Relaxed structures: ZnTa2O6

In ZnTa2O6, one Ta atom in 8 was replaced by Ca or Sb. All runs used one cell of 36 atoms, in which the atoms and the lattice relaxed.

Ca substituting for Ta in ZnTa2O6 (P42/mnm), 1 in 8, spin-polarized, relaxed in r2SCAN (VASP):
36
Lattice="4.7983 4.7983 0 4.7218 -4.7218 0 -4.7601 -0.0383 -9.3797" pbc="T T T"
O 3.751 1.047 -8.041
O 1.047 3.751 -8.041
Ta 2.361 -2.361 -7.881
O 0.941 -0.941 -7.754
O -0.941 0.941 -7.754
Ta 2.399 2.399 -7.816
O -1.417 -1.417 -6.396
O 1.417 1.417 -6.396
O 1.544 -3.178 -6.289
O 3.178 -1.544 -6.289
Ta 0 0 -6.295
Ca 4.76 0.038 -6.268
O 0.881 -0.881 -4.696
O -0.881 0.881 -4.696
Zn 2.399 2.399 -4.659
Zn 2.361 -2.361 -4.631
O 5.74 -0.941 -4.431
O 3.78 1.018 -4.431
Ta 0 0 -3.152
Ta 4.76 0.038 -3.161
O 3.327 -1.395 -3.006
O 6.193 1.471 -3.006
O 1.391 1.391 -2.929
O 3.408 3.408 -2.929
O 3.763 -3.763 -1.668
O 0.959 -0.959 -1.668
Ta 2.361 -2.361 -1.566
O 5.717 -0.919 -1.564
O 3.803 0.995 -1.564
Ta 2.399 2.399 -1.568
O 3.27 -1.452 -0.046
Zn 0 0 -0.036
Zn 4.76 0.038 -0.028
O 1.495 1.495 0.001
O 6.25 1.529 -0.046
O 3.303 3.303 0.001

Ca substituting for Ta in ZnTa2O6 (P42/mnm), 1 in 8, spin-polarized, relaxed in PBEsol (VASP):
36
Lattice="4.7974 4.7974 0 4.7221 -4.7221 0 -4.7597 -0.0376 -9.3134" pbc="T T T"
O 1.458 -3.264 -9.307
O 3.264 -1.458 -9.307
O 3.749 1.048 -7.989
O 1.048 3.749 -7.989
Ta 2.361 -2.361 -7.775
Ta 2.399 2.399 -7.761
O 0.943 -0.943 -7.698
O -0.943 0.943 -7.698
O -1.414 -1.414 -6.35
O 1.414 1.414 -6.35
O 1.519 -3.204 -6.236
O 3.204 -1.519 -6.236
Ta 0 0 -6.241
Ca 4.76 0.038 -6.24
O 0.884 -0.884 -4.665
O -0.884 0.884 -4.665
Zn 2.361 -2.361 -4.615
Zn 2.399 2.399 -4.613
O 5.744 -0.946 -4.41
O 3.776 1.022 -4.41
Ta 0 0 -3.124
Ta 4.76 0.038 -3.142
O 3.324 -1.398 -3.004
O 6.196 1.474 -3.004
O 1.392 1.392 -2.913
O 3.406 3.406 -2.913
O 3.765 -3.765 -1.655
O 0.957 -0.957 -1.655
O 5.714 -0.916 -1.563
O 3.806 0.992 -1.563
Ta 2.361 -2.361 -1.532
Ta 2.399 2.399 -1.533
O 3.274 -1.448 -0.059
O 6.245 1.523 -0.059
Zn 0 0 -0.035
Zn 4.76 0.038 -0.022

Sb substituting for Ta in ZnTa2O6 (P42/mnm), 1 in 8, relaxed in r2SCAN (VASP):
36
Lattice="4.7432 4.7432 0 4.7374 -4.7374 0 -4.7403 -0.0029 -9.2226" pbc="T T T"
O -1.473 -1.473 -9.218
Zn 0 0 -9.204
O 1.473 1.473 -9.218
Ta 2.369 -2.369 -7.673
Ta 2.372 2.372 -7.667
O 0.965 -0.965 -7.591
O -0.965 0.965 -7.591
O 3.785 0.958 -7.615
O 0.958 3.785 -7.615
O -1.403 -1.403 -6.252
O 1.403 1.403 -6.252
O 1.401 -3.336 -6.236
O 3.336 -1.401 -6.236
Ta 0 0 -6.158
Sb 4.74 0.003 -6.166
Zn 2.369 -2.369 -4.601
O 0.896 -0.896 -4.61
O 5.636 -0.892 -4.623
O -0.896 0.896 -4.61
O 3.845 0.898 -4.623
Zn 2.372 2.372 -4.618
Ta 0 0 -3.063
O 3.337 -1.4 -2.965
Ta 4.74 0.003 -3.042
O 1.403 1.403 -2.977
O 6.143 1.406 -2.965
O 3.34 3.34 -2.977
O 3.771 -3.771 -1.63
O 0.966 -0.966 -1.63
O 5.709 -0.965 -1.64
O 3.772 0.971 -1.64
Ta 2.369 -2.369 -1.543
Ta 2.372 2.372 -1.548
Zn 0 0 -0.006
O 1.48 1.48 0
O 3.264 3.264 0

Sb substituting for Ta in ZnTa2O6 (P42/mnm), 1 in 8, relaxed in PBEsol (VASP):
36
Lattice="4.7469 4.7469 0 4.7397 -4.7397 0 -4.7433 -0.0036 -9.189" pbc="T T T"
O -1.472 -1.472 -9.185
Zn 0 0 -9.171
O 1.472 1.472 -9.185
Ta 2.37 -2.37 -7.65
O 0.966 -0.966 -7.566
O -0.966 0.966 -7.566
O 3.785 0.962 -7.602
Ta 2.373 2.373 -7.641
O 0.962 3.785 -7.602
O 1.406 -3.334 -6.211
O -1.403 -1.403 -6.229
O 3.334 -1.406 -6.211
O 1.403 1.403 -6.229
Ta 0 0 -6.138
Sb 4.743 0.004 -6.143
Zn 2.37 -2.37 -4.585
O 0.898 -0.898 -4.594
O 5.644 -0.897 -4.594
O -0.898 0.898 -4.594
O 3.843 0.904 -4.594
Zn 2.373 2.373 -4.599
Ta 0 0 -3.052
O 3.341 -1.399 -2.952
Ta 4.743 0.004 -3.023
O 1.402 1.402 -2.964
O 6.146 1.406 -2.952
O 3.345 3.345 -2.964
O 3.772 -3.772 -1.625
O 0.968 -0.968 -1.625
O 5.714 -0.967 -1.63
O 3.772 0.974 -1.63
Ta 2.37 -2.37 -1.538
Ta 2.373 2.373 -1.544
Zn 0 0 -0.012
O 1.479 1.479 -0.001
O 3.268 3.268 -0.001
